Relaxed structures from a DFT study of the aqueous cleavage of the Si-O bond of Si(OSiH3)(OH)2-OH (a cluster model of SiO2) by HF2⁻; 3 further explicit waters

They can include metastable forms and fragments. Learned potentials proposed many of the starting structures.

The reactants' complex (2 F, 13 H, 7 O and 2 Si atoms, charge -1, singlet), relaxed in B3LYP-D4 in a continuum of water:
24
pbc="F F F"
O -1.138 -0.81 1.434
Si 0.019 0.291 1.086
O -0.552 1.591 0.276
O 0.593 0.841 2.503
Si 0.477 0.777 4.144
O 1.204 -0.446 0.229
F -1.662 0.905 -2.049
F 0.081 0.151 -3.324
O 2.264 0.833 -1.864
O 0.303 -2.22 -1.837
O -2.268 -1.579 -0.92
H -1.631 -1.167 0.648
H -0.972 1.415 -0.601
H 0.812 -0.585 4.625
H 1.438 1.754 4.703
H -0.899 1.125 4.574
H 1.664 0.086 -0.479
H -0.786 0.533 -2.715
H 1.51 0.668 -2.475
H 2.311 1.797 -1.774
H 0.278 -1.5 -2.5
H 0.679 -1.776 -1.049
H -2.278 -0.7 -1.353
H -1.448 -1.987 -1.283

The products' complex (2 F, 13 H, 7 O and 2 Si atoms, charge -1, singlet), relaxed in B3LYP-D4 in a continuum of water:
24
pbc="F F F"
O -1.107 0.649 -2.106
Si 0.189 -0.304 -2.22
O -0.036 -1.862 -1.859
O 1.461 0.288 -1.405
Si 2.371 1.599 -0.994
O 1.236 -0.888 2.007
F 0.573 -0.299 -3.787
F -2.04 1.153 0.147
O -0.539 -2.481 0.632
O -2.917 -1.153 0.948
O -0.011 1.507 1.72
H -1.498 0.866 -1.188
H -0.225 -2.123 -0.902
H 3.408 1.81 -2.033
H 1.521 2.808 -0.896
H 3.021 1.321 0.305
H -0.364 1.825 2.563
H -2.623 -0.239 0.672
H 0.116 -1.948 1.149
H 0.813 0.005 1.907
H -3.211 -1.061 1.866
H -1.411 -2.046 0.807
H 2.081 -0.82 1.538
H -0.808 1.393 1.128

An intermediate (2 F, 13 H, 7 O and 2 Si atoms, charge -1, singlet), relaxed in B3LYP-D4 in a continuum of water:
24
pbc="F F F"
O -1.044 2.681 -0.245
Si -1.236 1.028 -0.021
O -0.862 0.3 1.452
O 0.394 0.743 -0.583
Si 1.614 1.775 -0.949
O -1.858 0.06 -1.261
F -2.876 1.305 0.55
F 2.223 -2.45 1.35
O 1.191 -1.816 -0.703
O 1.632 0.008 2.593
O -1.314 -2.638 -1.289
H -1.821 3.203 -0.001
H -1.604 0.281 2.074
H 2.809 0.94 -1.235
H 1.947 2.689 0.172
H 1.322 2.589 -2.157
H -1.566 -1.682 -1.281
H -1.8 -3.032 -0.548
H 0.918 -0.858 -0.639
H 1.753 -2.191 0.448
H 1.919 -0.854 2.236
H 0.75 0.15 2.177
H -2.826 0.056 -1.261
H 0.334 -2.287 -0.878

An intermediate (2 F, 13 H, 7 O and 2 Si atoms, charge -1, singlet), relaxed in B3LYP-D4 in a continuum of water:
24
pbc="F F F"
O 0.882 -0.959 -0.428
Si -0.205 -0.101 -1.378
O -1.605 -0.826 -1.927
O 0.095 1.511 -1.643
Si 0.936 2.367 -2.768
O -1.129 0.368 0.113
F -0.089 1.748 1.757
F 0.648 -0.553 -2.817
O 0.47 -2.063 2.077
O -2.159 -1.624 1.569
O 0.854 0.207 3.612
H 1.587 -1.388 -0.935
H -1.5 -1.265 -2.783
H 0.362 2.192 -4.125
H 2.367 1.975 -2.791
H 0.838 3.797 -2.387
H -1.582 -0.376 0.602
H 0.657 -1.306 2.684
H 0.679 -1.704 1.184
H -0.645 0.999 0.848
H -2.524 -2.353 1.044
H -1.249 -1.922 1.836
H 1.789 0.429 3.738
H 0.523 0.845 2.917
